Relaxed point defects in Be13C5N2 (Pnma)

Each is one defect in a periodic cell, named by the atoms that it adds and removes. Nearby atoms may have rearranged, and its site needn't be the most stable one. Unless it was free, the lattice is the bulk crystal's, which may come from another functional.

One interstitial H atom (Be312C120HN48, charge +1), loosely relaxed in r2SCAN:
481
Lattice="0 0 10.4083 0 -9.0229 5.2041 34.6118 0 0" pbc="T T T"
C 1.26 -0.751 0.436
N 8.673 -0.754 0.438
Be 14.177 -0.752 0.438
C 28.347 -0.752 0.433
Be 30.218 -0.752 0.446
Be 33.977 -0.751 0.436
Be 1.873 -2.253 1.305
C 3.774 -2.252 1.309
Be 11.637 -2.263 1.326
Be 22.947 -2.256 1.322
C 30.859 -2.255 1.305
Be 32.734 -2.256 1.303
Be 9.011 -0.933 2.134
Be 0.626 -3.759 2.171
Be 4.362 -3.754 2.185
N 6.153 -3.753 2.173
Be 20.448 -3.76 2.173
Be 24.33 -3.76 2.175
N 25.967 -3.76 2.171
C 33.364 -3.759 2.171
Be 0.626 -0.751 2.171
C 11.004 -0.76 2.171
Be 12.912 -0.756 2.155
Be 16.679 -0.753 2.166
C 18.555 -0.752 2.166
Be 20.448 -0.752 2.172
Be 24.33 -0.752 2.175
N 25.967 -0.752 2.171
Be 27.577 -0.752 2.159
Be 31.476 -0.751 2.165
C 33.365 -0.751 2.171
Be 4.366 -0.748 2.183
N 6.156 -0.74 2.18
C 1.257 -5.263 3.039
Be 3.128 -5.262 3.045
Be 7.032 -5.267 3.042
Be 21.699 -5.264 3.045
N 28.466 -5.263 3.037
Be 33.979 -5.263 3.039
C 1.258 -2.255 3.039
Be 3.128 -2.254 3.045
Be 7.037 -2.269 3.043
N 8.658 -2.292 3.045
Be 14.169 -2.258 3.027
C 16.043 -2.256 3.034
Be 17.94 -2.256 3.034
Be 21.699 -2.257 3.045
C 23.57 -2.256 3.033
Be 25.759 -2.256 3.033
N 28.466 -2.256 3.037
Be 30.242 -2.256 3.027
Be 33.978 -2.255 3.039
Be 10.311 -2.319 3.092
Be 1.871 -6.767 3.905
C 3.766 -6.767 3.903
Be 5.665 -6.766 3.93
C 21.058 -6.768 3.904
Be 28.97 -6.767 3.926
Be 32.731 -6.767 3.904
Be 1.87 -3.759 3.907
C 3.763 -3.76 3.905
Be 5.663 -3.763 3.934
Be 11.688 -3.789 3.881
C 13.536 -3.765 3.904
Be 15.432 -3.762 3.902
Be 19.183 -3.76 3.901
C 21.058 -3.76 3.904
Be 22.974 -3.76 3.879
Be 28.97 -3.759 3.926
C 30.848 -3.759 3.902
Be 32.731 -3.76 3.904
Be 1.87 -0.751 3.907
C 3.767 -0.751 3.906
Be 5.659 -0.77 3.936
Be 11.671 -0.767 3.881
C 13.526 -0.754 3.9
Be 15.432 -0.752 3.9
Be 19.183 -0.753 3.901
C 21.058 -0.752 3.904
Be 22.974 -0.752 3.879
Be 28.97 -0.752 3.926
C 30.848 -0.752 3.901
Be 32.731 -0.752 3.904
Be 0.627 -8.271 4.773
C 6.285 -8.27 4.775
Be 12.943 -8.272 4.776
N 25.95 -8.272 4.773
Be 27.587 -8.271 4.778
Be 31.469 -8.271 4.777
C 33.361 -8.271 4.772
Be 0.626 -5.264 4.773
Be 4.389 -5.264 4.764
C 6.276 -5.266 4.777
Be 8.437 -5.254 4.766
N 11.156 -5.275 4.768
Be 12.946 -5.272 4.782
Be 16.68 -5.265 4.768
C 18.552 -5.264 4.769
Be 20.441 -5.264 4.763
Be 24.34 -5.264 4.76
N 25.95 -5.264 4.773
Be 27.587 -5.264 4.777
Be 31.469 -5.263 4.778
C 33.361 -5.263 4.772
Be 0.627 -2.256 4.774
Be 4.384 -2.261 4.766
C 6.273 -2.261 4.778
Be 8.433 -2.266 4.778
N 11.151 -2.266 4.763
Be 12.942 -2.263 4.777
Be 16.68 -2.257 4.767
C 18.552 -2.256 4.768
Be 20.441 -2.256 4.763
Be 24.34 -2.256 4.76
N 25.95 -2.256 4.773
Be 27.587 -2.256 4.777
Be 31.469 -2.255 4.778
C 33.362 -2.255 4.773
C 1.26 -6.767 5.641
Be 3.135 -6.768 5.635
Be 7.022 -6.756 5.636
N 8.671 -6.76 5.64
Be 10.292 -6.759 5.6
Be 14.177 -6.77 5.642
C 16.045 -6.769 5.636
Be 17.939 -6.768 5.636
Be 21.675 -6.768 5.626
N 23.451 -6.768 5.637
Be 26.159 -6.767 5.635
C 28.347 -6.768 5.637
Be 30.218 -6.768 5.65
Be 33.977 -6.767 5.64
C 1.26 -3.76 5.641
Be 3.134 -3.762 5.636
Be 7.021 -3.765 5.645
N 8.661 -3.758 5.64
Be 10.272 -3.755 5.645
Be 14.179 -3.762 5.641
C 16.048 -3.761 5.636
Be 17.938 -3.76 5.636
Be 21.675 -3.76 5.626
N 23.451 -3.76 5.637
Be 26.159 -3.76 5.635
C 28.347 -3.76 5.637
Be 30.218 -3.76 5.65
Be 33.977 -3.759 5.64
C 1.261 -0.752 5.641
Be 3.136 -0.753 5.636
Be 14.175 -0.753 5.636
C 16.046 -0.752 5.633
Be 17.938 -0.752 5.635
Be 21.675 -0.753 5.626
N 23.451 -0.752 5.637
Be 26.159 -0.752 5.635
C 28.347 -0.752 5.637
Be 30.218 -0.752 5.65
Be 33.977 -0.751 5.64
N 8.649 -0.749 5.627
Be 10.263 -0.742 5.641
Be 7.003 -0.79 5.665
Be 1.873 -8.27 6.508
C 3.773 -8.27 6.51
Be 5.629 -8.27 6.476
Be 11.636 -8.27 6.519
C 13.531 -8.272 6.502
Be 15.436 -8.271 6.504
Be 19.187 -8.272 6.502
C 21.068 -8.271 6.501
Be 22.947 -8.271 6.526
Be 28.943 -8.271 6.483
C 30.859 -8.271 6.509
Be 32.734 -8.271 6.507
Be 1.873 -5.264 6.509
C 3.773 -5.265 6.513
Be 5.63 -5.266 6.488
Be 11.64 -5.257 6.531
C 13.54 -5.265 6.502
Be 15.436 -5.264 6.503
Be 19.186 -5.264 6.503
C 21.068 -5.264 6.501
Be 22.947 -5.264 6.526
Be 28.943 -5.263 6.483
C 30.859 -5.263 6.509
Be 32.734 -5.263 6.507
Be 1.873 -2.256 6.51
C 3.771 -2.258 6.512
Be 5.624 -2.271 6.489
Be 11.642 -2.254 6.526
C 13.544 -2.256 6.497
Be 15.435 -2.255 6.501
Be 19.186 -2.256 6.502
C 21.068 -2.256 6.501
Be 22.947 -2.256 6.526
Be 28.943 -2.256 6.483
C 30.859 -2.256 6.509
Be 32.734 -2.256 6.507
H 8.472 -8.315 7.11
Be 8.984 -6.607 7.346
Be 0.626 -6.767 7.375
Be 4.365 -6.769 7.387
N 6.154 -6.776 7.384
C 11.01 -6.758 7.375
Be 12.913 -6.763 7.359
Be 16.679 -6.768 7.37
C 18.555 -6.768 7.37
Be 20.448 -6.767 7.377
Be 24.33 -6.768 7.379
N 25.967 -6.768 7.375
Be 27.577 -6.768 7.363
Be 31.476 -6.767 7.369
C 33.365 -6.767 7.375
Be 0.626 -3.76 7.375
Be 4.362 -3.763 7.39
N 6.153 -3.764 7.378
Be 12.919 -3.755 7.358
Be 16.679 -3.76 7.37
C 18.555 -3.76 7.37
Be 20.448 -3.76 7.377
Be 24.33 -3.76 7.379
N 25.967 -3.76 7.375
Be 27.577 -3.76 7.363
Be 31.476 -3.759 7.369
C 33.364 -3.759 7.375
Be 8.863 -3.739 7.375
C 11.04 -3.75 7.374
Be 0.626 -0.752 7.375
Be 4.365 -0.753 7.385
N 6.154 -0.755 7.37
Be 12.92 -0.751 7.351
Be 16.679 -0.752 7.369
C 18.555 -0.752 7.37
Be 20.448 -0.752 7.376
Be 24.33 -0.752 7.379
N 25.967 -0.753 7.375
Be 27.577 -0.752 7.363
Be 31.476 -0.751 7.369
C 33.364 -0.752 7.374
Be 8.863 -0.75 7.381
C 11.031 -0.748 7.364
N 8.626 -8.256 8.125
C 1.259 -8.27 8.243
Be 3.128 -8.271 8.248
Be 14.166 -8.272 8.23
C 16.042 -8.271 8.237
Be 17.94 -8.271 8.237
Be 21.7 -8.272 8.249
C 23.57 -8.272 8.237
Be 25.759 -8.271 8.237
N 28.466 -8.271 8.241
Be 30.242 -8.271 8.231
Be 33.978 -8.27 8.243
C 1.258 -5.263 8.243
Be 3.128 -5.264 8.249
Be 14.17 -5.262 8.231
C 16.044 -5.264 8.238
Be 17.94 -5.263 8.238
Be 21.699 -5.264 8.249
C 23.57 -5.264 8.238
Be 25.759 -5.264 8.237
N 28.466 -5.263 8.241
Be 30.242 -5.264 8.231
Be 33.979 -5.263 8.243
Be 7.035 -5.246 8.248
N 8.655 -5.228 8.247
C 1.257 -2.255 8.243
Be 3.128 -2.256 8.25
Be 7.032 -2.251 8.246
Be 14.172 -2.254 8.23
C 16.045 -2.255 8.237
Be 17.939 -2.255 8.237
Be 21.699 -2.257 8.249
C 23.57 -2.257 8.238
Be 25.759 -2.256 8.237
N 28.466 -2.256 8.241
Be 30.242 -2.256 8.231
Be 33.979 -2.255 8.243
N 8.644 -2.247 8.237
Be 10.284 -2.248 8.235
Be 6.943 -8.263 8.271
Be 10.33 -8.267 8.254
Be 10.306 -5.207 8.285
Be 1.87 -6.766 9.111
C 3.767 -6.767 9.111
Be 11.673 -6.751 9.084
C 13.526 -6.766 9.105
Be 15.432 -6.767 9.104
Be 19.183 -6.768 9.106
C 21.058 -6.767 9.108
Be 22.974 -6.767 9.083
Be 28.971 -6.767 9.13
C 30.848 -6.767 9.106
Be 32.731 -6.767 9.108
Be 5.656 -6.746 9.142
Be 1.87 -3.758 9.111
C 3.762 -3.758 9.11
Be 5.662 -3.755 9.139
C 13.535 -3.755 9.108
Be 15.432 -3.758 9.106
Be 19.183 -3.76 9.106
C 21.058 -3.76 9.108
Be 22.974 -3.76 9.083
Be 28.971 -3.759 9.131
C 30.848 -3.76 9.106
Be 32.731 -3.76 9.108
Be 11.686 -3.734 9.084
Be 1.871 -0.751 9.11
C 3.766 -0.751 9.107
Be 5.665 -0.752 9.134
Be 15.432 -0.751 9.104
Be 19.183 -0.752 9.105
C 21.058 -0.752 9.108
Be 22.974 -0.752 9.083
Be 28.97 -0.752 9.13
C 30.848 -0.752 9.106
Be 32.731 -0.752 9.108
Be 11.684 -0.75 9.066
C 13.535 -0.75 9.104
N 11.129 -8.271 9.95
Be 0.626 -8.271 9.978
Be 4.387 -8.27 9.966
C 6.298 -8.269 9.981
Be 12.936 -8.271 9.974
Be 16.68 -8.272 9.971
C 18.552 -8.271 9.972
Be 20.441 -8.271 9.967
Be 24.34 -8.271 9.964
N 25.95 -8.271 9.977
Be 27.587 -8.271 9.982
Be 31.469 -8.271 9.982
C 33.362 -8.271 9.976
Be 0.626 -5.263 9.978
Be 4.383 -5.255 9.97
C 6.272 -5.255 9.983
Be 8.433 -5.253 9.98
N 11.151 -5.254 9.967
Be 12.942 -5.256 9.982
Be 16.68 -5.264 9.971
C 18.552 -5.264 9.973
Be 20.441 -5.263 9.968
Be 24.34 -5.264 9.964
N 25.95 -5.264 9.977
Be 27.587 -5.264 9.981
Be 31.469 -5.263 9.982
C 33.362 -5.263 9.977
Be 0.626 -2.255 9.977
Be 4.389 -2.252 9.968
C 6.277 -2.251 9.983
Be 8.435 -2.266 9.97
Be 16.68 -2.256 9.972
C 18.552 -2.256 9.973
Be 20.441 -2.255 9.968
Be 24.34 -2.256 9.964
N 25.95 -2.256 9.977
Be 27.587 -2.256 9.982
Be 31.469 -2.255 9.982
C 33.361 -2.255 9.976
N 11.156 -2.244 9.971
Be 12.945 -2.248 9.985
Be 8.311 -8.273 10.091
C 1.261 -6.767 10.845
Be 3.135 -6.766 10.84
N 8.649 -6.77 10.829
Be 10.264 -6.775 10.843
Be 14.176 -6.767 10.841
C 16.047 -6.768 10.838
Be 17.938 -6.767 10.839
Be 21.675 -6.768 10.83
N 23.451 -6.767 10.841
Be 26.159 -6.767 10.84
C 28.347 -6.768 10.841
Be 33.977 -6.766 10.844
C 1.26 -3.758 10.846
Be 3.134 -3.756 10.841
N 8.661 -3.76 10.844
Be 10.272 -3.766 10.847
Be 14.178 -3.759 10.845
C 16.048 -3.759 10.84
Be 17.938 -3.759 10.84
Be 21.675 -3.76 10.83
N 23.451 -3.76 10.841
Be 26.159 -3.76 10.84
C 28.347 -3.76 10.841
Be 33.977 -3.758 10.844
Be 3.135 -0.751 10.84
Be 7.021 -0.76 10.842
Be 10.297 -0.751 10.794
C 16.045 -0.751 10.84
Be 17.939 -0.752 10.84
Be 21.675 -0.752 10.83
N 23.451 -0.752 10.841
Be 26.159 -0.752 10.84
Be 30.218 -6.768 10.854
Be 7.004 -6.728 10.867
Be 7.021 -3.754 10.851
Be 30.218 -3.76 10.854
Be 1.873 -8.27 11.712
C 3.778 -8.27 11.712
Be 5.634 -8.27 11.692
Be 11.641 -8.271 11.73
C 13.537 -8.271 11.697
Be 15.435 -8.271 11.703
Be 19.186 -8.272 11.706
C 21.068 -8.271 11.705
Be 22.947 -8.271 11.73
Be 28.943 -8.271 11.687
C 30.859 -8.271 11.713
Be 32.734 -8.271 11.711
Be 1.873 -5.261 11.714
C 3.771 -5.26 11.717
Be 11.643 -5.267 11.73
C 13.544 -5.265 11.702
Be 15.435 -5.264 11.705
Be 19.186 -5.264 11.707
C 21.068 -5.264 11.705
Be 22.947 -5.264 11.731
Be 28.943 -5.263 11.687
C 30.859 -5.263 11.713
Be 32.734 -5.263 11.712
Be 5.624 -5.248 11.693
Be 5.631 -2.253 11.692
C 13.539 -2.254 11.706
Be 15.436 -2.255 11.707
Be 19.186 -2.256 11.707
C 21.068 -2.256 11.705
Be 28.943 -2.256 11.687
Be 0.626 -6.767 12.579
Be 4.365 -6.764 12.589
N 6.154 -6.764 12.574
Be 8.864 -6.769 12.583
C 11.031 -6.771 12.568
Be 12.919 -6.768 12.556
Be 16.679 -6.768 12.573
C 18.555 -6.768 12.574
Be 20.448 -6.767 12.58
Be 24.33 -6.768 12.583
N 25.967 -6.768 12.579
Be 27.577 -6.768 12.568
Be 31.476 -6.766 12.573
C 33.364 -6.767 12.579
Be 8.865 -3.782 12.579
C 11.04 -3.77 12.579
Be 12.919 -3.763 12.562
Be 16.679 -3.761 12.574
C 18.555 -3.76 12.575
Be 27.577 -3.76 12.568
Be 31.476 -3.759 12.573
C 1.259 -8.27 13.446
Be 7.031 -8.27 13.447
N 8.644 -8.27 13.438
Be 10.284 -8.271 13.433
Be 14.171 -8.272 13.433
C 16.044 -8.271 13.439
Be 17.94 -8.271 13.441
C 23.57 -8.272 13.442
Be 25.759 -8.271 13.441
N 28.466 -8.271 13.445
Be 30.242 -8.271 13.435
Be 33.979 -8.27 13.446
N 8.645 -5.272 13.439
Be 10.284 -5.273 13.438
Be 14.172 -5.266 13.434
C 16.045 -5.265 13.441
Be 17.939 -5.264 13.441
C 23.57 -5.264 13.442
Be 25.759 -5.264 13.441
Be 30.242 -5.264 13.435
Be 3.131 -8.271 13.451
Be 21.699 -8.272 13.453
Be 11.682 -6.771 14.273
C 13.534 -6.77 14.309
Be 15.432 -6.769 14.308
Be 19.183 -6.768 14.309
Be 22.974 -6.767 14.287
C 30.848 -6.767 14.31
Be 4.388 -8.27 15.168
Be 8.434 -8.267 15.161
N 11.153 -8.273 15.173
Be 16.68 -8.272 15.175
C 18.552 -8.271 15.177
Be 20.441 -8.271 15.171
Be 24.34 -8.272 15.168
